Relaxed structures: Im-3m Mo(110) on Pnma NiGe(101)

12 cells of Mo(110) on 3 of NiGe(101), with [1-10] along [1-1-1]; the film is strained by −0.1% and −4.0% in the plane and +1.6% along its normal. The learned potential PET-MAD placed the film on the substrate, for up to three pairs of terminations. DFT then relaxed up to 6 Å on each side of the interface, with the rest of the substrate held and the rest of the film rigid, and the same atoms of each slab alone.

The interface (Ge36Mo72Ni36), relaxed in r2SCAN+rVV10:
144
Lattice="3.4257 7.8502 0 -10.2771 0 0 0 0 38.4" pbc="T T F"
Ge -7.71 1.438 7.48
Ge -4.284 1.438 7.48
Ge -0.858 1.438 7.48
Ni -7.707 3.746 7.615
Ni -4.281 3.746 7.615
Ni -0.855 3.746 7.615
Ni -5.999 7.663 7.666
Ni -2.574 7.663 7.666
Ni 0.852 7.663 7.666
Ge -4.285 6.05 8.111
Ge -0.859 6.05 8.111
Ge 2.567 6.05 8.111
Ge -5.992 3.99 9.101
Ge -2.567 3.99 9.101
Ge 0.859 3.99 9.101
Ge -9.419 0.804 9.747
Ge -5.993 0.804 9.747
Ge -2.568 0.804 9.747
Ni -7.706 2.419 9.896
Ni -4.28 2.419 9.896
Ni -0.855 2.419 9.896
Ni -5.997 6.31 9.913
Ni -2.571 6.31 9.913
Ni 0.855 6.31 9.913
Ni -7.709 0.187 11.365
Ni -4.283 0.187 11.365
Ni -0.857 0.187 11.365
Ni -5.995 4.065 11.426
Ni -2.57 4.065 11.426
Ni 0.856 4.065 11.426
Ge -7.709 5.719 11.476
Ge -4.283 5.719 11.476
Ge -0.857 5.719 11.476
Ge -7.709 2.523 12.19
Ge -4.284 2.523 12.19
Ge -0.858 2.523 12.19
Ge -9.415 0.432 13.012
Ge -6.013 0.438 13.005
Ge -2.558 0.432 12.954
Ge -5.998 5.104 13.682
Ge -2.613 5.083 13.687
Ge 0.905 5.08 13.692
Ni -0.851 6.719 13.672
Ni -5.987 2.787 13.84
Ni -2.59 2.77 13.805
Ni 0.86 2.774 13.825
Ni 2.579 6.749 13.816
Ni -4.291 6.756 13.833
Ni -2.556 0.47 15.239
Ni -0.842 4.478 15.228
Ni -9.387 0.584 15.342
Ni -6.035 0.553 15.329
Ni -4.358 4.514 15.346
Ge -4.279 2.165 15.422
Ge -0.872 2.165 15.373
Ge -7.692 2.252 15.442
Ni -7.648 4.577 15.37
Ge -0.879 6.789 15.914
Ge 2.567 6.837 16.165
Ge -4.254 6.874 16.207
Ge -2.591 4.857 16.907
Ge 0.766 4.665 17.226
Ge -5.838 4.854 17.343
Ge -2.531 1.33 17.449
Ge -9.435 1.748 17.567
Ni -4.023 3.111 17.639
Ni -1.115 3.211 17.556
Ni -7.617 3.307 17.587
Ni 0.653 6.959 17.575
Ge -5.992 1.566 17.652
Ni -2.304 7.057 17.688
Ni -6.011 7.253 17.691
Mo -2.843 4.846 19.608
Mo -4.506 0.872 19.665
Mo -5.274 3.541 19.73
Mo 0.077 3.486 19.744
Mo -8.06 4.872 19.709
Mo -0.612 6.122 19.664
Mo -3.554 7.456 19.749
Mo 1.78 7.463 19.746
Mo -7.459 2.163 19.838
Mo -2.315 2.271 19.794
Mo -5.709 6.089 19.834
Mo -9.758 0.869 19.917
Mo -2.025 6.787 21.942
Mo -3.167 0.236 21.972
Mo -6.009 1.533 21.994
Mo -8.862 2.875 22.049
Mo -3.744 2.874 21.968
Mo -6.606 4.16 22.025
Mo -1.439 4.181 21.956
Mo -4.296 5.463 22.008
Mo 0.838 5.495 21.975
Mo -8.314 0.226 22.065
Mo -0.895 1.571 22.057
Mo -7.165 6.772 22.053
Mo -4.588 0.899 24.249
Mo -2.877 4.826 24.247
Mo -9.729 0.894 24.282
Mo -7.441 2.205 24.283
Mo -2.311 2.214 24.257
Mo -5.156 3.506 24.266
Mo -0.022 3.526 24.276
Mo -8.018 4.825 24.277
Mo -5.733 6.125 24.289
Mo -0.605 6.133 24.253
Mo -3.443 7.437 24.273
Mo 1.683 7.44 24.278
Mo -8.303 0.246 26.536
Mo -3.164 0.246 26.536
Mo -6.019 1.554 26.536
Mo -0.881 1.554 26.536
Mo -8.874 2.862 26.536
Mo -3.735 2.862 26.536
Mo -6.59 4.171 26.536
Mo -1.452 4.171 26.536
Mo -4.306 5.479 26.536
Mo 0.832 5.479 26.536
Mo -7.161 6.788 26.536
Mo -2.022 6.788 26.536
Mo -9.727 0.9 28.791
Mo -4.588 0.9 28.791
Mo -7.443 2.208 28.791
Mo -2.304 2.208 28.791
Mo -5.159 3.517 28.791
Mo -0.021 3.517 28.791
Mo -8.014 4.825 28.791
Mo -2.875 4.825 28.791
Mo -5.73 6.133 28.791
Mo -0.592 6.133 28.791
Mo -3.446 7.442 28.791
Mo 1.692 7.442 28.791
Mo -8.302 0.244 30.982
Mo -3.163 0.244 30.982
Mo -6.018 1.553 30.982
Mo -0.88 1.553 30.982
Mo -8.873 2.861 30.982
Mo -3.734 2.861 30.982
Mo -6.589 4.17 30.982
Mo -1.451 4.17 30.982
Mo -4.305 5.478 30.982
Mo 0.833 5.478 30.982
Mo -7.16 6.786 30.982
Mo -2.022 6.786 30.982

The strained slab of Im-3m Mo(110) alone (Mo72), relaxed in r2SCAN+rVV10:
72
Lattice="3.4257 7.8502 0 -10.2771 0 0 0 0 25.6" pbc="T T F"
Mo -9.725 0.931 7.194
Mo -4.587 0.931 7.194
Mo -7.441 2.239 7.194
Mo -2.303 2.239 7.194
Mo -5.158 3.548 7.194
Mo -0.019 3.548 7.194
Mo -8.012 4.856 7.194
Mo -2.874 4.856 7.194
Mo -5.729 6.164 7.194
Mo -0.59 6.164 7.194
Mo -3.445 7.473 7.194
Mo 1.694 7.473 7.194
Mo -8.299 0.277 9.386
Mo -3.16 0.277 9.386
Mo -6.015 1.585 9.386
Mo -0.876 1.585 9.386
Mo -8.869 2.893 9.386
Mo -3.731 2.893 9.386
Mo -6.586 4.202 9.386
Mo -1.447 4.202 9.386
Mo -4.302 5.51 9.386
Mo 0.837 5.51 9.386
Mo -7.157 6.818 9.386
Mo -2.018 6.818 9.386
Mo -9.726 0.931 11.658
Mo -4.587 0.931 11.658
Mo -7.442 2.239 11.658
Mo -2.304 2.239 11.658
Mo -5.158 3.548 11.658
Mo -0.02 3.548 11.658
Mo -8.013 4.856 11.658
Mo -2.874 4.856 11.658
Mo -5.729 6.164 11.658
Mo -0.591 6.164 11.658
Mo -3.445 7.473 11.658
Mo 1.693 7.473 11.658
Mo -8.299 0.277 13.925
Mo -3.16 0.277 13.925
Mo -6.015 1.585 13.925
Mo -0.877 1.585 13.925
Mo -8.87 2.894 13.925
Mo -3.731 2.894 13.925
Mo -6.586 4.202 13.925
Mo -1.448 4.202 13.925
Mo -4.302 5.51 13.925
Mo 0.836 5.51 13.925
Mo -7.157 6.819 13.925
Mo -2.018 6.819 13.925
Mo -9.723 0.931 16.18
Mo -4.584 0.931 16.18
Mo -7.439 2.24 16.18
Mo -2.301 2.24 16.18
Mo -5.155 3.548 16.18
Mo -0.017 3.548 16.18
Mo -8.01 4.856 16.18
Mo -2.871 4.856 16.18
Mo -5.726 6.165 16.18
Mo -0.588 6.165 16.18
Mo -3.442 7.473 16.18
Mo 1.696 7.473 16.18
Mo -8.298 0.276 18.371
Mo -3.159 0.276 18.371
Mo -6.014 1.584 18.371
Mo -0.876 1.584 18.371
Mo -8.869 2.892 18.371
Mo -3.73 2.892 18.371
Mo -6.585 4.201 18.371
Mo -1.447 4.201 18.371
Mo -4.301 5.509 18.371
Mo 0.837 5.509 18.371
Mo -7.156 6.817 18.371
Mo -2.018 6.817 18.371

The interface (Ge36Mo72Ni36), relaxed in r2SCAN+rVV10:
144
Lattice="3.4257 7.8502 0 -10.2771 0 0 0 0 38.4" pbc="T T F"
Ge -5.997 4.12 7.305
Ge -2.571 4.12 7.305
Ge 0.855 4.12 7.305
Ge -9.418 0.811 7.895
Ge -5.993 0.811 7.895
Ge -2.567 0.811 7.895
Ni -7.706 2.486 8.05
Ni -4.28 2.486 8.05
Ni -0.855 2.486 8.05
Ni -5.995 6.335 8.221
Ni -2.569 6.335 8.221
Ni 0.857 6.335 8.221
Ni -7.708 0.154 9.507
Ni -4.282 0.154 9.507
Ni -0.856 0.154 9.507
Ni -5.996 3.997 9.644
Ni -2.57 3.997 9.644
Ni 0.855 3.997 9.644
Ge -7.709 5.662 9.645
Ge -4.283 5.662 9.645
Ge -0.857 5.662 9.645
Ge -7.709 2.457 10.344
Ge -4.283 2.457 10.344
Ge -0.858 2.457 10.344
Ge -9.42 0.367 11.159
Ge -5.994 0.367 11.159
Ge -2.568 0.367 11.159
Ge -5.993 5.027 11.854
Ge -2.567 5.027 11.854
Ge 0.859 5.027 11.854
Ni -4.279 6.677 11.93
Ni -0.853 6.677 11.93
Ni 2.573 6.677 11.93
Ni -5.995 2.706 11.992
Ni -2.569 2.706 11.992
Ni 0.856 2.706 11.992
Ni -2.568 0.418 13.466
Ni -9.404 0.469 13.47
Ni -6.011 0.469 13.463
Ni -0.857 4.433 13.479
Ni -7.706 4.477 13.485
Ni -4.28 4.455 13.491
Ge -7.687 2.142 13.551
Ge -4.255 2.09 13.563
Ge -0.899 2.084 13.562
Ge -4.254 6.776 14.219
Ge -0.92 6.78 14.23
Ge 2.6 6.776 14.273
Ge -2.567 4.785 15.201
Ge 0.79 4.633 15.261
Ge -5.937 4.722 15.256
Ge -9.447 1.607 15.646
Ni -4.139 3.087 15.684
Ni -1.044 3.062 15.719
Ni -7.678 3.194 15.659
Ge -5.947 1.56 15.786
Ni 0.766 6.935 15.776
Ni -5.869 7.129 15.852
Ni -2.626 7.106 15.891
Ge -2.591 1.357 16.168
Ni -7.827 1.039 17.26
Ge 2.504 7.098 17.266
Ni -6.344 5.247 17.629
Ni -2.372 5.32 17.566
Ge -4.354 6.664 17.641
Ge -0.698 6.985 17.643
Ni -4.487 1.5 17.723
Ni 1.313 5.114 17.715
Ni -0.179 1.345 17.804
Ge -4.264 3.933 17.824
Ge -7.58 3.157 17.92
Ge -0.721 3.689 17.919
Mo -9.029 0.363 19.766
Mo -2.771 6.881 19.834
Mo 2.373 6.925 19.846
Mo -6.742 1.627 19.9
Mo -1.68 1.671 19.87
Mo 0.697 2.982 19.91
Mo 0.029 5.614 19.894
Mo -3.9 0.343 19.971
Mo -2.255 4.238 19.963
Mo -7.344 4.368 20.031
Mo -5.045 5.57 19.951
Mo -4.515 2.9 20.062
Mo -0.214 1.01 22.107
Mo -8.207 2.293 22.146
Mo -6.474 6.272 22.143
Mo -4.202 7.552 22.142
Mo -5.359 0.973 22.204
Mo -3.076 2.302 22.215
Mo -5.934 3.616 22.229
Mo -0.776 3.609 22.155
Mo -3.635 4.941 22.203
Mo 1.49 4.954 22.172
Mo -1.364 6.228 22.173
Mo 0.947 7.542 22.169
Mo -9.06 0.348 24.424
Mo -3.926 0.343 24.446
Mo -6.787 1.654 24.445
Mo -1.626 1.655 24.43
Mo -4.489 2.958 24.444
Mo 0.644 2.967 24.42
Mo -7.349 4.282 24.426
Mo -2.211 4.276 24.444
Mo -5.068 5.593 24.438
Mo 0.077 5.577 24.429
Mo -2.78 6.888 24.436
Mo 2.358 6.903 24.426
Mo -5.35 1.003 26.697
Mo -0.212 1.003 26.697
Mo -8.205 2.312 26.697
Mo -3.066 2.312 26.697
Mo -5.921 3.62 26.697
Mo -0.782 3.62 26.697
Mo -3.637 4.928 26.697
Mo 1.501 4.928 26.697
Mo -6.492 6.237 26.697
Mo -1.354 6.237 26.697
Mo -4.208 7.545 26.697
Mo 0.93 7.545 26.697
Mo -9.058 0.349 28.952
Mo -3.919 0.349 28.952
Mo -6.774 1.658 28.952
Mo -1.635 1.658 28.952
Mo -4.49 2.966 28.952
Mo 0.648 2.966 28.952
Mo -7.345 4.274 28.952
Mo -2.206 4.274 28.952
Mo -5.061 5.583 28.952
Mo 0.077 5.583 28.952
Mo -2.777 6.891 28.952
Mo 2.361 6.891 28.952
Mo -5.349 1.002 31.143
Mo -0.21 1.002 31.143
Mo -8.204 2.31 31.143
Mo -3.065 2.31 31.143
Mo -5.92 3.619 31.143
Mo -0.782 3.619 31.143
Mo -3.636 4.927 31.143
Mo 1.502 4.927 31.143
Mo -6.491 6.236 31.143
Mo -1.352 6.236 31.143
Mo -4.207 7.544 31.143
Mo 0.931 7.544 31.143
